Relaxed structures: Fm-3m CdF2(111) on Pnma MoO3(100)

6 cells of CdF2(111) on 5 of MoO3(100), with [10-1] along [010]; the film is strained by −1.3% and −3.1% in the plane and +3.2% along its normal. The learned potential PET-MAD placed the film on the substrate, for up to three pairs of terminations. DFT then relaxed up to 6 Å on each side of the interface, with the rest of the substrate held and the rest of the film rigid, and the same atoms of each slab alone.

The interface (36 Cd, 72 F, 30 Mo and 90 O atoms), relaxed in r2SCAN+rVV10:
228
Lattice="3.6869 0 0 0 19.5073 0 0 0 53.76" pbc="T T F"
O 0.919 0.112 6.962
O 0.919 4.014 6.962
O 0.919 7.915 6.962
O 0.919 11.816 6.962
O 0.919 15.718 6.962
Mo 0.919 0.282 8.618
Mo 0.919 4.184 8.618
Mo 0.919 8.085 8.618
Mo 0.919 11.987 8.618
Mo 0.919 15.888 8.618
O 0.918 2.015 8.835
O 0.918 5.917 8.835
O 0.918 9.818 8.835
O 0.918 13.72 8.835
O 0.918 17.621 8.835
O 2.762 3.886 9.159
O 2.762 7.788 9.159
O 2.762 11.689 9.159
O 2.762 15.59 9.159
O 2.762 19.492 9.159
O 0.917 0.001 10.996
O 0.917 3.903 10.996
O 0.917 7.804 10.996
O 0.917 11.706 10.996
O 0.917 15.607 10.996
O 2.76 1.88 11.296
O 2.76 5.781 11.296
O 2.76 9.682 11.296
O 2.76 13.584 11.296
O 2.76 17.485 11.296
Mo 2.764 3.609 11.524
Mo 2.764 7.511 11.524
Mo 2.764 11.412 11.524
Mo 2.764 15.313 11.524
Mo 2.764 19.215 11.524
O 2.765 3.767 13.189
O 2.765 7.669 13.189
O 2.765 11.57 13.189
O 2.765 15.472 13.189
O 2.765 19.373 13.189
O 0.922 1.817 13.784
O 0.922 5.718 13.784
O 0.922 9.62 13.784
O 0.922 13.521 13.784
O 0.922 17.422 13.784
Mo 0.922 1.651 15.45
Mo 0.922 5.553 15.45
Mo 0.922 9.454 15.45
Mo 0.922 13.355 15.45
Mo 0.922 17.257 15.45
O 0.922 3.819 15.672
O 0.922 7.721 15.672
O 0.922 11.622 15.672
O 0.922 15.524 15.672
O 0.922 19.425 15.672
O 2.765 1.95 15.98
O 2.765 5.852 15.98
O 2.765 9.753 15.98
O 2.765 13.655 15.98
O 2.765 17.556 15.98
O 0.922 1.951 17.8
O 0.922 5.853 17.8
O 0.922 9.754 17.8
O 0.922 13.655 17.8
O 0.922 17.557 17.8
O 2.765 0.082 18.108
O 2.765 3.984 18.108
O 2.765 7.885 18.108
O 2.765 11.787 18.108
O 2.765 15.688 18.108
Mo 2.765 2.25 18.331
Mo 2.765 6.152 18.331
Mo 2.765 10.053 18.331
Mo 2.765 13.955 18.331
Mo 2.765 17.856 18.331
O 2.765 2.085 19.997
O 2.765 5.986 19.997
O 2.765 9.888 19.997
O 2.765 13.789 19.997
O 2.765 17.691 19.997
O 0.922 0.134 20.592
O 0.922 4.035 20.592
O 0.922 7.937 20.592
O 0.922 11.838 20.592
O 0.922 15.74 20.592
Mo 0.91 0.299 22.253
Mo 0.936 4.203 22.253
Mo 0.911 8.102 22.253
Mo 0.924 12.001 22.254
Mo 0.929 15.903 22.254
O 0.922 2.029 22.481
O 0.925 5.931 22.48
O 0.917 9.832 22.48
O 0.925 13.731 22.481
O 0.92 17.633 22.482
O 2.753 0.003 22.78
O 2.78 3.906 22.78
O 2.754 7.807 22.782
O 2.768 11.704 22.781
O 2.773 15.607 22.78
O 0.959 3.904 24.599
O 0.899 7.81 24.615
O 0.925 11.703 24.624
O 0.936 15.596 24.621
O 0.888 19.499 24.607
O 2.774 1.875 24.943
O 2.764 5.788 24.929
O 2.762 9.68 24.919
O 2.767 13.565 24.905
O 2.757 17.466 24.933
Mo 2.821 3.614 25.137
Mo 2.714 19.203 25.142
Mo 2.728 7.522 25.154
Mo 2.772 11.411 25.159
Mo 2.79 15.296 25.152
O 2.912 3.813 26.788
O 2.666 7.7 26.811
O 2.786 11.562 26.82
O 2.83 15.42 26.814
O 2.631 19.364 26.797
F 1.857 9.898 29.028
F 0.052 13.203 29.048
F 0.066 6.606 29.089
F 1.845 16.468 29.132
F 0.079 0.17 29.197
F 1.828 3.37 29.187
Cd 1.89 7.729 29.873
Cd 0.024 10.996 29.851
Cd 1.881 14.26 29.899
Cd 1.892 1.231 30.004
Cd 0.013 4.475 29.956
Cd 0.026 17.504 29.977
F 1.882 5.586 30.742
F 0.028 8.827 30.674
F 1.881 12.075 30.669
F 0.023 15.322 30.733
F 0.022 2.329 30.8
F 1.891 18.578 30.798
F 0.03 10.973 32.247
F 1.872 1.217 32.349
F 0.035 4.487 32.316
F 1.877 7.739 32.264
F 1.874 14.207 32.277
F 0.038 17.456 32.327
Cd 0.03 2.315 33.143
Cd 1.878 5.576 33.115
Cd 0.033 8.817 33.086
Cd 1.874 12.051 33.086
Cd 0.032 15.292 33.115
Cd 1.879 18.551 33.144
F 0.035 0.136 33.944
F 1.875 3.41 33.939
F 0.035 6.666 33.922
F 1.877 9.901 33.911
F 0.03 13.13 33.917
F 1.877 16.374 33.934
F 0.033 2.286 35.486
F 1.876 5.537 35.486
F 0.033 8.789 35.486
F 1.876 12.04 35.486
F 0.033 15.291 35.486
F 1.876 18.542 35.486
Cd 0.032 0.124 36.303
Cd 1.876 3.375 36.303
Cd 0.032 6.626 36.303
Cd 1.876 9.877 36.303
Cd 0.032 13.129 36.303
Cd 1.876 16.38 36.303
F 1.875 1.212 37.12
F 0.032 4.464 37.12
F 1.875 7.715 37.12
F 0.032 10.966 37.12
F 1.875 14.217 37.12
F 0.032 17.468 37.12
F 0.033 0.119 38.69
F 1.876 3.37 38.69
F 0.033 6.621 38.69
F 1.876 9.872 38.69
F 0.033 13.124 38.69
F 1.876 16.375 38.69
Cd 1.876 1.207 39.507
Cd 0.032 4.459 39.507
Cd 1.876 7.71 39.507
Cd 0.032 10.961 39.507
Cd 1.876 14.212 39.507
Cd 0.032 17.463 39.507
F 0.032 2.296 40.323
F 1.875 5.547 40.323
F 0.032 8.799 40.323
F 1.875 12.05 40.323
F 0.032 15.301 40.323
F 1.875 18.552 40.323
F 1.878 1.188 41.878
F 0.035 4.44 41.878
F 1.878 7.691 41.878
F 0.035 10.942 41.878
F 1.878 14.193 41.878
F 0.035 17.445 41.878
Cd 0.034 2.276 42.7
Cd 1.878 5.527 42.7
Cd 0.034 8.778 42.7
Cd 1.878 12.03 42.7
Cd 0.034 15.281 42.7
Cd 1.878 18.532 42.7
F 0.038 0.114 43.5
F 1.881 3.365 43.5
F 0.038 6.616 43.5
F 1.881 9.867 43.5
F 0.038 13.119 43.5
F 1.881 16.37 43.5
F 0.032 2.262 45.054
F 1.876 5.513 45.054
F 0.032 8.764 45.054
F 1.876 12.015 45.054
F 0.032 15.267 45.054
F 1.876 18.518 45.054
Cd 0.032 0.095 45.89
Cd 1.876 3.346 45.89
Cd 0.032 6.597 45.89
Cd 1.876 9.848 45.89
Cd 0.032 13.099 45.89
Cd 1.876 16.351 45.89
F 1.874 1.175 46.72
F 0.03 4.426 46.72
F 1.874 7.677 46.72
F 0.03 10.928 46.72
F 1.874 14.179 46.72
F 0.03 17.431 46.72

The strained slab of Fm-3m CdF2(111) alone (36 Cd and 72 F atoms), relaxed in r2SCAN+rVV10:
108
Lattice="3.6869 0 0 0 19.5073 0 0 0 30.72" pbc="T T F"
F 0.034 0.159 6.553
F 1.878 3.41 6.554
F 0.035 6.661 6.554
F 1.879 9.912 6.553
F 0.035 13.164 6.553
F 1.877 16.415 6.553
Cd 1.878 1.238 7.385
Cd 0.035 4.489 7.385
Cd 1.879 7.74 7.385
Cd 0.035 10.991 7.385
Cd 1.878 14.242 7.385
Cd 0.034 17.494 7.385
F 0.034 2.325 8.199
F 1.879 5.576 8.199
F 0.035 8.828 8.199
F 1.879 12.079 8.199
F 0.034 15.33 8.199
F 1.877 18.581 8.199
F 1.877 1.218 9.756
F 0.035 4.47 9.757
F 1.878 7.721 9.757
F 0.035 10.973 9.756
F 1.877 14.223 9.756
F 0.033 17.474 9.756
Cd 0.034 2.305 10.573
Cd 1.878 5.557 10.573
Cd 0.035 8.808 10.573
Cd 1.878 12.06 10.573
Cd 0.034 15.311 10.573
Cd 1.877 18.561 10.573
F 0.033 0.141 11.386
F 1.877 3.393 11.387
F 0.035 6.644 11.386
F 1.878 9.896 11.386
F 0.035 13.147 11.386
F 1.877 16.398 11.386
F 0.034 2.286 12.942
F 1.877 5.537 12.942
F 0.034 8.788 12.942
F 1.877 12.039 12.942
F 0.034 15.29 12.942
F 1.877 18.542 12.942
Cd 0.033 0.123 13.759
Cd 1.877 3.374 13.759
Cd 0.033 6.626 13.759
Cd 1.877 9.877 13.759
Cd 0.033 13.128 13.759
Cd 1.877 16.379 13.759
F 1.876 1.212 14.575
F 0.033 4.463 14.575
F 1.876 7.714 14.575
F 0.033 10.966 14.575
F 1.876 14.217 14.575
F 0.033 17.468 14.575
F 0.034 0.118 16.145
F 1.877 3.369 16.145
F 0.034 6.621 16.145
F 1.877 9.872 16.145
F 0.034 13.123 16.145
F 1.877 16.374 16.145
Cd 1.877 1.207 16.963
Cd 0.033 4.458 16.963
Cd 1.877 7.709 16.963
Cd 0.033 10.96 16.963
Cd 1.877 14.212 16.963
Cd 0.033 17.463 16.963
F 0.033 2.296 17.779
F 1.876 5.547 17.779
F 0.033 8.798 17.779
F 1.876 12.049 17.779
F 0.033 15.3 17.779
F 1.876 18.552 17.779
F 1.879 1.188 19.334
F 0.036 4.439 19.334
F 1.879 7.69 19.334
F 0.036 10.942 19.334
F 1.879 14.193 19.334
F 0.036 17.444 19.334
Cd 0.035 2.276 20.155
Cd 1.879 5.527 20.155
Cd 0.035 8.778 20.155
Cd 1.879 12.029 20.155
Cd 0.035 15.28 20.155
Cd 1.879 18.532 20.155
F 0.039 0.113 20.956
F 1.882 3.365 20.956
F 0.039 6.616 20.956
F 1.882 9.867 20.956
F 0.039 13.118 20.956
F 1.882 16.369 20.956
F 0.033 2.261 22.509
F 1.877 5.512 22.509
F 0.033 8.764 22.509
F 1.877 12.015 22.509
F 0.033 15.266 22.509
F 1.877 18.517 22.509
Cd 0.033 0.094 23.346
Cd 1.877 3.345 23.346
Cd 0.033 6.596 23.346
Cd 1.877 9.848 23.346
Cd 0.033 13.099 23.346
Cd 1.877 16.35 23.346
F 1.875 1.174 24.176
F 0.031 4.425 24.176
F 1.875 7.677 24.176
F 0.031 10.928 24.176
F 1.875 14.179 24.176
F 0.031 17.43 24.176
